Relaxed crystal structures

YZrAsS5 (P63mc), relaxed in r2SCAN+rVV10:
{"group": "P6_3mc", "cell": {"a": 3.755, "c": 29.93}, "sites": [["Y", "2b", "1/3", "2/3", 0], ["Zr", "2b", "1/3", "2/3", 0.1928], ["As", "2a", 0, 0, 0.3814], ["S", "2a", 0, 0, 0.0466], ["S", "2a", 0, 0, 0.2403], ["S", "2b", "1/3", "2/3", 0.4388], ["S", "2b", "1/3", "2/3", 0.6464], ["S", "2b", "1/3", "2/3", 0.8395]]}

YZrAsS5 (P21), relaxed in r2SCAN+rVV10:
{"group": "P2_1", "cell": {"a": 7.263, "b": 11.256, "c": 8.061, "beta": 92.65}, "sites": [["As", "2a", 0.8346, 0.2191, 0.834], ["As", "2a", 0.7024, 0.17, 0.3369], ["Y", "2a", 0.7233, 0.8435, 0.7441], ["Y", "2a", 0.7092, 0.8182, 0.2493], ["Zr", "2a", 0.327, 0.01, -0.0174], ["Zr", "2a", 0.1631, 1.006, 0.5137], ["S", "2a", 0.4206, 0.0875, 0.7073], ["S", "2a", 0.4023, 0.1018, 0.2808], ["S", "2a", 0.0729, 0.9286, 0.7834], ["S", "2a", 0.0808, 0.9144, 0.2087], ["S", "2a", 0.0994, 0.1962, 0.0057], ["S", "2a", 0.681, -0.0094, 0.0083], ["S", "2a", 0.5937, 0.2896, -0.0157], ["S", "2a", 0.5842, 0.3209, 0.4949], ["S", "2a", 0.789, 0.0021, 0.4809], ["S", "2a", 0.0698, 0.2241, 0.4949]]}

YZrAsS5 (P-1), relaxed in r2SCAN+rVV10:
{"group": "P-1", "cell": {"a": 6.535, "b": 9.954, "c": 7.361, "alpha": 97.34, "beta": 116.16, "gamma": 108.92}, "sites": [["Y", "2i", 0.6179, 0.2053, 0.0208], ["Zr", "2i", 0.2063, 0.4054, 0.0004], ["As", "2i", 0.2335, 0.0834, 0.3804], ["S", "2i", 0.4863, 0.0513, 0.2585], ["S", "2i", 0.1077, 0.2587, 0.248], ["S", "2i", 0.8819, 0.8542, 0.2278], ["S", "2i", 0.6727, 0.4658, 0.2335], ["S", "2i", 0.2565, 0.642, 0.2235]]}

YZrAsS5 (P21/c), relaxed in r2SCAN+rVV10:
{"group": "P2_1/c", "cell": {"a": 7.74, "b": 7.501, "c": 11.657, "beta": 89.03}, "sites": [["As", "4e", -0.0101, -0.0159, 0.244], ["Y", "4e", 0.5105, -0.0145, 0.1732], ["Zr", "4e", 0.2588, 0.5985, 0.0027], ["S", "4e", 0.0426, 0.1527, 0.4049], ["S", "4e", 0.4566, 0.1363, 0.3927], ["S", "4e", 0.239, 0.3435, 0.168], ["S", "4e", 0.2761, 0.562, 0.5056], ["S", "4e", 0.2319, 0.8023, 0.2891]]}

YZrAsS5 (P-1), relaxed in r2SCAN+rVV10:
{"group": "P-1", "cell": {"a": 11.281, "b": 8.056, "c": 7.196, "alpha": 92.32, "beta": 87.37, "gamma": 91}, "sites": [["As", "2i", 0.2146, 0.0982, 0.0895], ["As", "2i", 0.1441, 0.5862, 0.9553], ["Y", "2i", 0.3137, -0.0015, 0.5388], ["Y", "2i", 0.3384, 0.5078, 0.5453], ["Zr", "2i", -0.0127, 0.2296, 0.5868], ["Zr", "2i", 0.5265, 0.2589, 0.919], ["S", "2i", 0.0848, 0.9666, 0.6697], ["S", "2i", 0.0899, 0.5284, 0.6536], ["S", "2i", 0.4086, 0.0475, 0.1677], ["S", "2i", 0.4493, 0.4553, 0.1972], ["S", "2i", 0.1903, 0.261, 0.3593], ["S", "2i", 0.3012, 0.2427, 0.8447], ["S", "2i", 0.3029, 0.7538, 0.836], ["S", "2i", 0.2317, 0.736, 0.319], ["S", "2i", 0.0013, 0.76, 0.0483], ["S", "2i", 0.4982, 0.2279, 0.5535]]}

YZrAsS5 (P21), relaxed in r2SCAN+rVV10:
{"group": "P2_1", "cell": {"a": 7.953, "b": 7.243, "c": 11.317, "beta": 89.9}, "sites": [["As", "2a", 0.0905, 0.085, 0.9675], ["As", "2a", 0.5722, 0.9561, 0.9049], ["Y", "2a", 0.004, 0.9798, 0.5702], ["Y", "2a", 0.4889, 0.9879, 0.5747], ["Zr", "2a", 0.2405, 0.5981, 0.7504], ["Zr", "2a", 0.7542, 0.4283, 0.7439], ["S", "2a", 0.9512, 0.68, 0.8391], ["S", "2a", 0.5328, 0.6743, 0.8246], ["S", "2a", 0.0389, 0.3431, 0.6627], ["S", "2a", 0.4619, 0.3574, 0.6594], ["S", "2a", 0.2387, 0.9554, 0.7456], ["S", "2a", 0.7425, 0.0578, 0.7497], ["S", "2a", 0.7339, 0.848, 0.0605], ["S", "2a", 0.2462, 0.8486, 0.0337], ["S", "2a", 0.7568, 0.674, 0.5661], ["S", "2a", 0.7512, 0.1959, 0.4686]]}

YZrAsS5 (P21), relaxed in r2SCAN+rVV10:
{"group": "P2_1", "cell": {"a": 22.624, "b": 7.948, "c": 7.24, "beta": 90.1}, "sites": [["As", "2a", 0.1082, 0.095, 0.0782], ["As", "2a", 0.0744, 0.5847, 0.9531], ["As", "2a", 0.1386, 0.9203, 0.5802], ["As", "2a", 0.1729, 0.4378, 0.4469], ["Y", "2a", 0.3401, 1.0053, 0.4712], ["Y", "2a", 0.3366, 0.5193, 0.4753], ["Y", "2a", 0.4111, 0.0132, 0.972], ["Y", "2a", 0.4099, 0.5045, 0.9746], ["Zr", "2a", 0.0009, 0.2523, 0.5945], ["Zr", "2a", 0.2486, 0.7699, 0.0881], ["Zr", "2a", 0.2517, 0.2549, 0.9174], ["Zr", "2a", 0.4967, 0.7595, 0.4233], ["S", "2a", 0.0405, 0.9546, 0.6642], ["S", "2a", 0.035, 0.5457, 0.6683], ["S", "2a", 0.0022, 0.7587, 0.0457], ["S", "2a", 0.1535, 0.7465, 0.8401], ["S", "2a", 0.1392, 0.2482, 0.837], ["S", "2a", 0.0954, 0.2738, 0.343], ["S", "2a", 0.1089, 0.7596, 0.3393], ["S", "2a", 0.205, 0.0594, 0.1705], ["S", "2a", 0.212, 0.4764, 0.1634], ["S", "2a", 0.2943, 0.9721, 0.8337], ["S", "2a", 0.2933, 0.5478, 0.8451], ["S", "2a", 0.2516, 0.7712, 0.4462], ["S", "2a", 0.2498, 0.2643, 0.5479], ["S", "2a", 0.408, 0.7604, 0.6653], ["S", "2a", 0.357, 0.7621, 0.1842], ["S", "2a", 0.3415, 0.2533, 0.1618], ["S", "2a", 0.3926, 0.2611, 0.685], ["S", "2a", 0.4556, 0.0461, 0.3355], ["S", "2a", 0.4534, 0.4744, 0.3367], ["S", "2a", 0.5009, 0.2588, 0.9489]]}

YZrAsS5 (P21), relaxed in r2SCAN+rVV10:
{"group": "P2_1", "cell": {"a": 14.423, "b": 11.248, "c": 8.004, "beta": 89.87}, "sites": [["As", "2a", 0.9178, 0.215, 0.8434], ["As", "2a", 0.8541, 0.1509, 0.3271], ["As", "2a", 0.8388, 0.7931, 0.3456], ["As", "2a", 0.8985, 0.8654, 0.8278], ["Y", "2a", 0.3932, 0.1773, 0.7533], ["Y", "2a", 0.3926, 0.1605, 0.2466], ["Y", "2a", 0.3539, 0.8155, 0.2535], ["Y", "2a", 0.3631, 0.813, 0.7528], ["Zr", "2a", 0.1685, 0.0182, 0.0134], ["Zr", "2a", 0.6669, -0.0116, -0.0173], ["Zr", "2a", 0.0842, -0.0046, 0.491], ["Zr", "2a", 0.5853, -0.0141, 0.5119], ["S", "2a", 0.2073, 0.0917, 0.7104], ["S", "2a", 0.7061, 0.0818, 0.7082], ["S", "2a", 0.2183, 0.0627, 0.2997], ["S", "2a", 0.7065, 0.081, 0.2804], ["S", "2a", 0.0404, 0.9129, 0.2016], ["S", "2a", 0.5402, 0.9154, 0.2157], ["S", "2a", 0.0421, 0.9441, 0.792], ["S", "2a", 0.5432, 0.8931, 0.7873], ["S", "2a", 0.8986, 0.005, 0.5005], ["S", "2a", 0.4007, -0.0106, 0.5129], ["S", "2a", 0.3508, -0.0115, -0.0114], ["S", "2a", 0.8499, 0.0024, 0.0102], ["S", "2a", 0.0411, 0.1982, 0.0293], ["S", "2a", 0.5488, 0.1753, -0.0061], ["S", "2a", 0.286, 0.2683, 0.0062], ["S", "2a", 0.791, 0.2935, -0.0125], ["S", "2a", 0.208, 0.8104, 0.5194], ["S", "2a", 0.7009, 0.802, 0.5026], ["S", "2a", 0.9547, 0.72, 0.5011], ["S", "2a", 0.467, 0.7046, 0.5]]}

YZrAsS5 (P1), no spin, relaxed in r2SCAN+rVV10:
{"group": "P1", "cell": {"a": 11.573, "b": 8.037, "c": 7.188, "alpha": 91.71, "beta": 88.47, "gamma": 90.32}, "sites": [["As", "1a", 0.22, 0.1, 0.0895], ["As", "1a", 0.7609, 0.9463, 0.9069], ["As", "1a", 0.1014, 0.5353, 0.9759], ["As", "1a", 0.8889, 0.5297, 0.0281], ["Y", "1a", 0.3079, 1.0177, 0.5545], ["Y", "1a", 0.6597, 0.028, 0.4458], ["Y", "1a", 0.3349, 0.5414, 0.5616], ["Y", "1a", 0.6498, 0.5076, 0.4385], ["Zr", "1a", 0.9937, 0.2627, 0.58], ["Zr", "1a", 0.0031, 0.8051, 0.4561], ["Zr", "1a", 0.5122, 0.2879, 0.9364], ["Zr", "1a", 0.4668, 0.7601, 0.0666], ["S", "1a", 0.0727, 1.0032, 0.7011], ["S", "1a", 0.8947, 1.0662, 0.3329], ["S", "1a", 0.0896, 0.55, 0.6615], ["S", "1a", 0.9006, 0.5213, 0.3422], ["S", "1a", 0.4031, 0.0648, 0.1808], ["S", "1a", 0.5763, 0.9844, 0.8218], ["S", "1a", 0.429, 0.4826, 0.1985], ["S", "1a", 0.5505, 0.5653, 0.8023], ["S", "1a", 0.1841, 0.2721, 0.3581], ["S", "1a", 0.7959, 0.7722, 0.649], ["S", "1a", 0.2929, 0.2627, 0.8486], ["S", "1a", 0.6869, 0.789, 0.1526], ["S", "1a", 0.3023, 0.7883, 0.8401], ["S", "1a", 0.6755, 0.2642, 0.1624], ["S", "1a", 0.2089, 0.7661, 0.3438], ["S", "1a", 0.7807, 0.2695, 0.6433], ["S", "1a", 0.9766, 0.9088, 0.138], ["S", "1a", -0.0093, 0.293, 0.9601], ["S", "1a", 0.4885, 0.2588, 0.564], ["S", "1a", 0.4906, 0.7885, 0.4387]]}

YZrAsS5 (P21), relaxed in r2SCAN+rVV10:
{"group": "P2_1", "cell": {"a": 4.051, "b": 7.066, "c": 11.466, "beta": 90.52}, "sites": [["As", "2a", 0.1481, 0.96, 0.9055], ["Y", "2a", 0.0084, 0.933, 0.5864], ["Zr", "2a", 0.4984, 0.4377, 0.7516], ["S", "2a", 0.0254, 0.6864, 0.7976], ["S", "2a", -0.0075, 0.3192, 0.6445], ["S", "2a", 0.4993, 0.0526, 0.7554], ["S", "2a", 0.4873, 0.3459, 0.9654], ["S", "2a", 0.5036, 0.6505, 0.5558]]}

Y2ZrS5 (Pmc21), no spin, relaxed in r2SCAN+rVV10:
{"group": "Pmc2_1", "cell": {"a": 3.85, "b": 11.836, "c": 7.189}, "sites": [["Y", "2a", 0, 0.0692, 0], ["Y", "2a", 0, 0.4189, 0.0551], ["Zr", "2b", 0.5, 0.2472, 0.5814], ["S", "2a", 0, 0.1662, 0.3691], ["S", "2a", 0, 0.3675, 0.6875], ["S", "2b", 0.5, 0.0407, 0.7053], ["S", "2b", 0.5, 0.2434, 0.9662], ["S", "2b", 0.5, 0.4306, 0.3434]]}

YZrAsS5 (P21), relaxed in r2SCAN+rVV10:
{"group": "P2_1", "cell": {"a": 11.332, "b": 8.069, "c": 7.11, "beta": 89.02}, "sites": [["As", "2a", 0.1687, 0.606, 0.0402], ["As", "2a", 0.1609, 0.09, 0.9902], ["Y", "2a", 0.33, 0.0012, 0.5207], ["Y", "2a", 0.3184, 0.4882, 0.5255], ["Zr", "2a", 0.0022, 0.7429, 0.5712], ["Zr", "2a", 0.5097, 0.239, 0.9287], ["S", "2a", 0.0841, 0.4642, 0.6612], ["S", "2a", 0.0909, 0.0231, 0.6702], ["S", "2a", 0.4246, 0.0243, 0.1703], ["S", "2a", 0.4225, 0.4565, 0.1758], ["S", "2a", 0.1934, 0.744, 0.3289], ["S", "2a", 0.2962, 0.235, 0.811], ["S", "2a", 0.2997, 0.7334, 0.8385], ["S", "2a", 0.2065, 0.2352, 0.3137], ["S", "2a", -0.0022, 0.2604, 0.0458], ["S", "2a", 0.506, 0.2447, 0.5484]]}

YZrAsS5 (P212121), relaxed in r2SCAN+rVV10:
{"group": "P2_12_12_1", "cell": {"a": 10.966, "b": 8.163, "c": 7.338}, "sites": [["As", "4a", 0.1606, 0.5828, 0.2031], ["Y", "4a", 0.1797, 0.009, 0.3013], ["Zr", "4a", -0.0004, 0.249, 0.8417], ["S", "4a", 0.0748, 0.9623, 0.9145], ["S", "4a", 0.0647, 0.5415, 0.9278], ["S", "4a", 0.0014, 0.7502, 0.2899], ["S", "4a", 0.1942, 0.2381, 0.607], ["S", "4a", 0.2798, 0.2338, 0.0741]]}

YZrAsS5 (P21/c), no spin, relaxed in r2SCAN+rVV10:
{"group": "P2_1/c", "cell": {"a": 8.148, "b": 7.433, "c": 10.967, "beta": 90.41}, "sites": [["As", "4e", 0.5806, 0.9385, 0.1526], ["Y", "4e", 0.0102, 0.078, 0.1767], ["Zr", "4e", 0.2419, 0.5884, -0.0007], ["S", "4e", 0.9593, 0.6867, 0.0629], ["S", "4e", 0.5376, 0.6584, 0.0779], ["S", "4e", 0.7545, 0.0474, 0.003], ["S", "4e", 0.2307, 0.3699, 0.198], ["S", "4e", 0.2226, 0.8405, 0.2798]]}

YZrAsS5 (Pna21), relaxed in r2SCAN+rVV10:
{"group": "Pna2_1", "cell": {"a": 11.316, "b": 7.158, "c": 7.974}, "sites": [["As", "4a", 0.1705, 1.0099, 0.58], ["Y", "4a", 0.1791, 0.0228, 0.0021], ["Zr", "4a", 0.0039, 0.5817, 0.2375], ["S", "4a", 0.0778, 0.666, 0.9518], ["S", "4a", 0.0893, 0.6699, 0.527], ["S", "4a", 0.0033, 0.0415, 0.7457], ["S", "4a", 0.3065, 0.8471, 0.7379], ["S", "4a", 0.2141, 0.3042, 0.7415]]}

YZrAsS5 (P21/c), relaxed in r2SCAN+rVV10:
{"group": "P2_1/c", "cell": {"a": 7.661, "b": 17.17, "c": 10.383, "beta": 90.47}, "sites": [["Y", "4e", 0.1289, 0.0179, 0.1895], ["Y", "4e", 0.134, 0.7108, 0.6638], ["Zr", "4e", 0.1218, 0.1066, 0.5371], ["Zr", "4e", 0.3749, 0.6073, 0.9782], ["As", "4e", 0.3654, 0.5156, 0.3759], ["As", "4e", 0.3742, 0.2362, 0.7904], ["S", "4e", 0.1127, 0.1046, 0.7797], ["S", "4e", 0.1162, 0.5425, 0.1087], ["S", "4e", 0.1264, 0.7093, 0.9365], ["S", "4e", 0.1353, 0.1801, 0.2916], ["S", "4e", 0.1362, 0.5809, 0.4679], ["S", "4e", 0.3628, 0.0385, 0.4051], ["S", "4e", 0.3695, 0.6039, 0.7362], ["S", "4e", 0.3713, 0.2103, 0.5707], ["S", "4e", 0.3923, 0.0801, 0.0333], ["S", "4e", 0.3945, 0.6798, 0.2113]]}
